Relaxed point defects in HfTi4Ni15 (P4/m)

Each is one defect in a periodic cell, named by the atoms that it adds and removes. Nearby atoms may have rearranged, and its site needn't be the most stable one. Unless it was free, the lattice is the bulk crystal's, which may come from another functional.

One interstitial C atom (CHf4Ni60Ti16), relaxed in r2SCAN with the lattice free:
81
Lattice="8.0713 0.0059 7.2027 0.0059 8.0912 7.2027 -8.0713 -0.0058 7.2027" pbc="T T T"
Ni 2.377 0.89 3.593
Ni -0.822 2.468 3.593
Ni -4.037 -0.003 5.39
Ni -1.674 0.839 5.393
Ni 0.824 1.679 5.391
Ni 3.237 2.475 5.413
Ni -2.418 3.24 5.395
Ni 0.001 4.045 5.389
Ni 4.034 0.003 5.485
Hf -0.002 0 7.194
Ni -5.603 0.818 7.181
Ni 2.468 0.824 7.207
Ti -3.227 1.633 7.191
Ti 4.845 1.639 7.197
Ni -0.813 2.482 7.186
Ti 1.625 3.226 7.184
Ti -1.622 4.865 7.184
Ni 0.816 5.609 7.186
Ni -4.037 -0.003 8.903
Ni 4.034 0.003 8.998
Ni 6.397 0.845 8.995
Ni -1.637 0.871 8.976
Ni -7.248 1.673 8.997
Ni 0.853 1.682 8.991
Ni 3.255 2.428 8.993
Ni -4.835 2.469 8.976
Ni 5.653 3.246 8.993
Ni -2.417 3.277 8.967
Ni 0.001 4.045 8.986
Ni 2.42 4.813 8.967
Ni -3.252 5.663 8.993
Ni -0.85 6.409 8.991
Ni 1.64 7.22 8.976
C -4.037 -0.003 10.795
Hf 0.012 0.013 10.795
Ni 2.476 0.83 10.795
Ti 4.847 1.618 10.795
Ti -3.153 1.778 10.795
Ni -0.777 2.495 10.795
Ti -6.457 3.249 10.795
Ti 1.648 3.247 10.795
Ni 4.06 4.01 10.795
Ni -4.057 4.08 10.795
Ti -1.645 4.843 10.795
Ti 6.459 4.842 10.795
Ni 0.78 5.596 10.795
Ti 3.155 6.312 10.795
Ti -4.845 6.472 10.795
Ni -2.474 7.261 10.795
Hf -0.01 8.077 10.795
Ni -1.637 0.871 12.615
Ni 0.853 1.682 12.599
Ni 3.255 2.428 12.598
Ni -2.417 3.277 12.623
Ni 0.001 4.045 12.605
Ni -5.65 4.844 12.598
Ni 2.42 4.813 12.623
Ni 4.837 5.622 12.615
Ni -3.252 5.663 12.598
Ni -0.85 6.409 12.599
Ni 7.25 6.417 12.594
Ni -6.395 7.245 12.596
Ni 1.64 7.22 12.615
Hf -0.002 0 14.397
Ni -0.813 2.482 14.405
Ti 1.625 3.226 14.407
Ni -4.034 4.042 14.397
Ni 4.037 4.048 14.397
Ti -1.622 4.865 14.407
Ni 0.816 5.609 14.405
Ti -4.842 6.451 14.393
Ti 3.229 6.457 14.4
Ni -2.466 7.267 14.384
Ni 5.606 7.273 14.41
Ni 0.001 4.045 16.202
Ni 2.421 4.85 16.195
Ni -3.234 5.616 16.178
Ni -0.821 6.411 16.2
Ni 1.677 7.251 16.198
Ni 0.825 5.622 17.998
Ni -2.374 7.201 17.998
